Relaxed structures from a DFT study of Al in place of Zn at the 180° domain wall on (21-30) in wurtzite ZnO

They can include metastable forms and reference structures, such as a clean host or a free molecule. Learned potentials proposed many of the starting structures, and made any amorphous part.

The defect with the wall at one place (AlO108Zn107, charge +1), relaxed in r2SCAN+rVV10:
216
Lattice="10.3901 0 0 0 8.5351 0 -0.0003 3.0373 28.6637" pbc="T T T"
O 2.87 0.244 0.391
O 8.066 0.245 0.393
Zn 4.899 0.252 0.398
Zn 10.095 0.252 0.399
O 0.273 2.064 0.756
Zn 2.303 2.054 0.758
O 5.469 2.063 0.756
Zn 7.498 2.054 0.761
O 2.872 5.737 1.466
Zn 4.899 5.738 1.475
O 8.068 5.737 1.469
Zn 10.094 5.737 1.477
O 0.297 7.564 1.802
Zn 2.272 7.56 1.785
O 5.493 7.563 1.799
Zn 7.467 7.56 1.788
O 2.894 2.686 2.508
Zn 4.867 2.685 2.497
O 8.09 2.686 2.511
Zn 10.062 2.685 2.499
O 0.297 4.51 2.871
Zn 2.271 4.514 2.851
O 5.494 4.51 2.866
Zn 7.467 4.515 2.855
O 2.893 8.174 3.56
Zn 4.865 8.176 3.556
O 8.088 8.174 3.563
Zn 10.059 8.175 3.56
O 0.295 1.468 3.923
Zn 2.268 1.465 3.909
O 5.491 1.468 3.919
Zn 7.463 1.465 3.914
O 2.894 5.121 4.625
Zn 4.865 5.122 4.619
O 8.089 5.121 4.63
Zn 10.06 5.12 4.626
O 0.296 6.952 4.976
Zn 2.27 6.952 4.956
O 5.492 6.953 4.971
Zn 7.465 6.953 4.961
O 2.892 2.076 5.679
Zn 4.866 2.076 5.668
O 8.088 2.076 5.685
Zn 10.06 2.075 5.673
Zn 2.267 3.904 6.02
O 5.491 3.904 6.038
Zn 7.464 3.905 6.028
O 0.293 3.904 6.051
O 2.891 7.561 6.732
Zn 4.864 7.561 6.719
O 8.087 7.562 6.738
Zn 10.059 7.559 6.725
O 0.291 0.855 7.099
Zn 2.265 0.853 7.069
O 5.487 0.855 7.09
Zn 7.459 0.855 7.077
O 2.886 4.515 7.797
Zn 4.86 4.516 7.782
O 8.086 4.514 7.807
Zn 10.057 4.513 7.798
Zn 2.261 6.345 8.125
O 5.486 6.345 8.147
Zn 7.458 6.346 8.132
O 0.288 6.347 8.161
O 2.883 1.463 8.847
Zn 4.857 1.464 8.833
Zn 10.045 1.463 8.837
O 8.075 1.466 8.858
O 0.284 3.288 9.238
Zn 2.259 3.289 9.177
O 5.475 3.295 9.209
Zn 7.445 3.294 9.189
O 2.878 6.954 9.905
Zn 4.853 6.957 9.889
O 8.078 6.957 9.914
Zn 10.049 6.966 9.9
Zn 2.256 8.781 10.235
Zn 7.443 8.783 10.249
O 0.28 8.803 10.289
O 5.472 8.786 10.267
O 2.857 3.892 10.968
Zn 4.838 3.901 10.95
O 8.074 3.902 10.974
Zn 10.035 3.917 10.954
O 0.281 5.731 11.324
Zn 2.255 5.733 11.289
O 5.461 5.729 11.314
Zn 7.43 5.734 11.292
O 2.855 9.398 12.02
Zn 4.838 9.394 12.011
O 8.074 9.393 12.033
Zn 10.037 9.378 12.03
Zn 7.436 2.678 12.345
Zn 2.24 2.68 12.35
O 5.483 2.688 12.376
O 0.213 2.736 12.527
O 2.856 6.326 13.074
Zn 4.836 6.339 13.063
O 8.07 6.329 13.068
Zn 10.031 6.346 13.056
O 0.281 8.154 13.436
Zn 2.257 8.159 13.412
O 5.458 8.166 13.421
Zn 7.425 8.154 13.412
O 2.862 3.291 14.11
Zn 4.833 3.295 14.124
O 8.244 3.298 14.116
Al 10.035 3.295 14.127
O 0.219 4.96 14.439
Zn 2.249 5.112 14.473
O 5.487 5.109 14.469
Zn 7.441 5.124 14.477
O 2.876 8.783 15.173
Zn 4.86 8.792 15.192
O 8.083 8.784 15.165
Zn 10.047 8.803 15.186
O 0.208 2.182 15.391
Zn 2.316 2.063 15.502
O 5.481 2.081 15.496
Zn 7.486 2.063 15.497
O 2.838 5.723 16.206
O 8.075 5.744 16.199
Zn 4.882 5.754 16.218
Zn 10.092 5.777 16.212
O 0.283 7.579 16.543
Zn 2.322 7.547 16.581
O 5.455 7.561 16.572
Zn 7.484 7.551 16.569
O 2.3 2.662 17.339
O 7.548 2.69 17.341
Zn 0.296 2.706 17.367
Zn 5.519 2.696 17.38
Zn 2.895 4.47 17.736
O 4.917 4.497 17.713
Zn 8.104 4.5 17.738
O 10.136 4.517 17.698
Zn 0.315 8.168 18.447
O 2.335 8.164 18.424
O 7.528 8.171 18.417
Zn 5.503 8.175 18.455
O 4.907 10.003 18.749
O 10.103 9.998 18.722
Zn 2.935 9.987 18.76
Zn 8.126 9.992 18.757
Zn 0.339 5.123 19.475
O 2.309 5.113 19.462
Zn 5.529 5.12 19.473
O 7.502 5.123 19.462
Zn 2.935 6.941 19.832
O 4.906 6.944 19.823
O 10.098 6.946 19.813
Zn 8.124 6.952 19.828
Zn 0.335 10.605 20.52
O 2.306 10.602 20.507
Zn 5.533 10.608 20.535
O 7.505 10.605 20.509
Zn 2.934 3.892 20.888
O 4.905 3.899 20.869
Zn 8.126 3.897 20.885
O 10.098 3.896 20.86
Zn 0.334 7.556 21.594
O 2.304 7.553 21.578
Zn 5.53 7.556 21.6
O 7.501 7.556 21.579
Zn 2.927 9.384 21.935
O 4.901 9.386 21.924
Zn 8.123 9.387 21.937
O 10.098 9.388 21.915
Zn 0.33 4.503 22.638
O 2.302 4.505 22.63
Zn 5.526 4.506 22.644
O 7.499 4.507 22.63
Zn 2.927 6.334 22.999
O 4.9 6.334 22.989
Zn 8.123 6.336 22.999
O 10.096 6.333 22.983
Zn 0.328 9.991 23.696
O 2.302 9.991 23.688
Zn 5.523 9.992 23.702
O 7.498 9.992 23.69
Zn 2.929 3.285 24.046
O 4.9 3.287 24.04
Zn 8.124 3.286 24.046
O 10.096 3.286 24.036
O 2.303 6.942 24.75
Zn 0.331 6.943 24.754
Zn 5.527 6.945 24.757
O 7.499 6.942 24.75
Zn 2.93 8.77 25.104
O 4.901 8.772 25.102
Zn 8.126 8.77 25.105
O 10.097 8.772 25.098
Zn 0.329 3.894 25.81
O 2.302 3.898 25.799
Zn 5.524 3.894 25.812
O 7.497 3.899 25.8
Zn 2.929 5.723 26.168
O 4.901 5.722 26.159
Zn 8.124 5.724 26.169
O 10.096 5.722 26.157
Zn 0.328 9.383 26.875
O 2.303 9.38 26.864
Zn 5.524 9.384 26.876
O 7.499 9.38 26.865
Zn 2.897 11.205 27.189
O 4.924 11.206 27.198
Zn 8.093 11.206 27.19
O 10.119 11.206 27.198
O 2.327 6.346 27.911
O 7.524 6.346 27.913
Zn 0.298 6.355 27.906
Zn 5.495 6.355 27.907
Zn 2.897 8.157 28.264
O 4.926 8.165 28.273
Zn 8.093 8.158 28.267
O 10.122 8.165 28.274

The defect with the wall at one place (AlO108Zn107, charge +1), relaxed in r2SCAN+rVV10:
216
Lattice="10.3901 0 0 0 8.5351 0 -0.0003 3.0373 28.6637" pbc="T T T"
O 2.873 0.244 0.393
O 8.069 0.244 0.393
Zn 4.902 0.252 0.4
Zn 10.098 0.252 0.4
O 0.276 2.064 0.755
Zn 2.305 2.054 0.757
O 5.472 2.064 0.754
Zn 7.501 2.054 0.759
O 2.874 5.737 1.467
Zn 4.901 5.738 1.476
O 8.069 5.737 1.469
Zn 10.096 5.737 1.478
O 0.298 7.563 1.802
Zn 2.273 7.559 1.786
O 5.495 7.563 1.801
Zn 7.469 7.56 1.788
O 2.895 2.687 2.507
Zn 4.868 2.686 2.496
O 8.09 2.686 2.51
Zn 10.062 2.685 2.497
O 0.298 4.51 2.872
Zn 2.271 4.514 2.852
O 5.494 4.51 2.868
Zn 7.468 4.514 2.855
O 2.893 8.174 3.561
Zn 4.864 8.176 3.557
O 8.088 8.174 3.564
Zn 10.059 8.175 3.56
O 0.295 1.468 3.921
Zn 2.267 1.465 3.908
O 5.491 1.468 3.918
Zn 7.462 1.466 3.912
O 2.892 5.121 4.626
Zn 4.864 5.122 4.62
O 8.088 5.121 4.631
Zn 10.059 5.12 4.626
O 0.294 6.952 4.977
Zn 2.268 6.952 4.957
O 5.49 6.953 4.972
Zn 7.463 6.953 4.961
O 2.89 2.077 5.678
Zn 4.863 2.076 5.666
O 8.085 2.077 5.683
Zn 10.057 2.075 5.671
Zn 2.263 3.904 6.021
O 5.487 3.904 6.039
Zn 7.46 3.905 6.028
O 0.29 3.903 6.051
O 2.887 7.561 6.734
Zn 4.86 7.561 6.72
O 8.082 7.561 6.739
Zn 10.054 7.559 6.725
O 0.287 0.855 7.096
Zn 2.26 0.854 7.067
O 5.483 0.855 7.089
Zn 7.454 0.855 7.074
O 2.88 4.514 7.798
Zn 4.854 4.516 7.783
O 8.08 4.513 7.808
Zn 10.052 4.513 7.798
Zn 2.255 6.344 8.125
O 5.48 6.344 8.148
Zn 7.452 6.345 8.133
O 0.282 6.346 8.161
O 2.877 1.465 8.844
Zn 4.85 1.466 8.83
Zn 10.038 1.465 8.833
O 8.069 1.467 8.855
O 0.277 3.288 9.238
Zn 2.253 3.29 9.18
O 5.468 3.295 9.212
Zn 7.438 3.294 9.192
O 2.871 6.954 9.906
Zn 4.845 6.955 9.889
O 8.07 6.955 9.915
Zn 10.041 6.964 9.901
Zn 2.247 8.781 10.23
Zn 7.434 8.782 10.243
O 0.272 8.802 10.283
O 5.464 8.786 10.262
O 2.85 3.893 10.97
Zn 4.831 3.902 10.953
O 8.064 3.903 10.977
Zn 10.025 3.919 10.954
O 0.272 5.732 11.326
Zn 2.247 5.734 11.291
O 5.452 5.731 11.317
Zn 7.421 5.735 11.295
O 2.845 9.401 12.012
Zn 4.826 9.396 12.004
O 8.063 9.394 12.025
Zn 10.025 9.38 12.02
Zn 2.232 2.682 12.355
O 5.472 2.687 12.381
Zn 7.427 2.677 12.352
O 0.203 2.733 12.524
O 2.845 6.329 13.079
Zn 4.828 6.337 13.07
O 8.06 6.332 13.073
Zn 10.023 6.344 13.061
O 0.269 8.158 13.428
Zn 2.247 8.166 13.405
O 5.444 8.171 13.416
Zn 7.411 8.159 13.404
O 2.843 3.288 14.118
Zn 4.811 3.297 14.12
O 8.232 3.291 14.119
Al 10.022 3.299 14.118
O 0.205 4.961 14.44
Zn 2.233 5.112 14.469
O 5.477 5.107 14.47
Zn 7.43 5.117 14.469
O 2.858 8.797 15.164
Zn 4.839 8.792 15.182
O 8.066 8.791 15.156
Zn 10.028 8.791 15.174
O 0.211 2.185 15.392
Zn 2.243 2.072 15.534
O 5.483 2.087 15.513
Zn 7.437 2.067 15.539
O 2.868 5.72 16.208
Zn 4.852 5.739 16.244
O 8.08 5.724 16.214
Zn 10.044 5.752 16.255
O 0.272 7.568 16.527
Zn 7.473 7.55 16.546
Zn 2.311 7.551 16.556
O 5.448 7.561 16.556
O 2.84 2.677 17.263
Zn 4.884 2.709 17.274
O 8.073 2.701 17.252
Zn 10.089 2.736 17.273
O 0.288 4.53 17.61
Zn 2.321 4.502 17.64
O 5.453 4.518 17.628
Zn 7.481 4.505 17.632
Zn 0.315 8.167 18.426
O 2.336 8.152 18.406
Zn 5.507 8.178 18.435
O 7.537 8.164 18.397
O 10.146 9.991 18.732
Zn 2.907 9.959 18.797
O 4.931 9.99 18.767
Zn 8.109 9.97 18.78
Zn 0.322 5.128 19.508
O 2.344 5.118 19.482
Zn 5.506 5.128 19.514
O 7.531 5.122 19.476
Zn 2.943 6.941 19.825
Zn 8.131 6.945 19.815
O 4.915 6.953 19.816
O 10.107 6.95 19.805
Zn 0.342 10.602 20.515
O 2.313 10.601 20.522
Zn 5.543 10.604 20.529
O 7.516 10.603 20.51
Zn 2.942 3.891 20.887
O 4.913 3.892 20.878
Zn 8.134 3.898 20.879
O 10.107 3.891 20.865
Zn 0.344 7.56 21.589
O 2.315 7.556 21.573
Zn 5.542 7.562 21.596
O 7.513 7.558 21.57
Zn 2.942 9.382 21.947
O 4.914 9.389 21.93
Zn 8.135 9.384 21.942
O 10.107 9.389 21.918
Zn 0.342 4.503 22.644
O 2.312 4.504 22.634
O 7.51 4.504 22.631
Zn 5.539 4.506 22.653
Zn 2.937 6.334 22.993
O 4.91 6.335 22.983
Zn 8.132 6.336 22.99
O 10.106 6.334 22.977
Zn 0.337 9.991 23.699
O 2.311 9.991 23.695
Zn 5.533 9.993 23.707
O 7.507 9.992 23.692
Zn 2.938 3.286 24.049
O 4.909 3.287 24.044
Zn 8.133 3.287 24.048
O 10.104 3.286 24.039
Zn 0.339 6.943 24.749
O 2.311 6.941 24.745
O 7.507 6.941 24.744
Zn 5.535 6.945 24.754
Zn 2.938 8.768 25.107
O 4.909 8.771 25.104
Zn 8.133 8.768 25.106
O 10.105 8.771 25.099
Zn 0.335 3.894 25.813
O 2.308 3.899 25.802
Zn 5.531 3.895 25.817
O 7.504 3.899 25.801
Zn 2.935 5.724 26.167
O 4.907 5.724 26.157
Zn 8.13 5.725 26.166
O 10.102 5.723 26.154
Zn 0.333 9.383 26.876
O 2.308 9.38 26.866
Zn 5.53 9.384 26.878
O 7.505 9.38 26.865
Zn 2.902 11.205 27.19
O 4.929 11.206 27.201
Zn 8.098 11.205 27.191
O 10.124 11.206 27.199
O 2.331 6.346 27.91
O 7.528 6.345 27.91
Zn 0.302 6.356 27.904
Zn 5.499 6.356 27.906
Zn 2.901 8.156 28.266
O 4.93 8.165 28.274
Zn 8.097 8.157 28.267
O 10.126 8.165 28.275
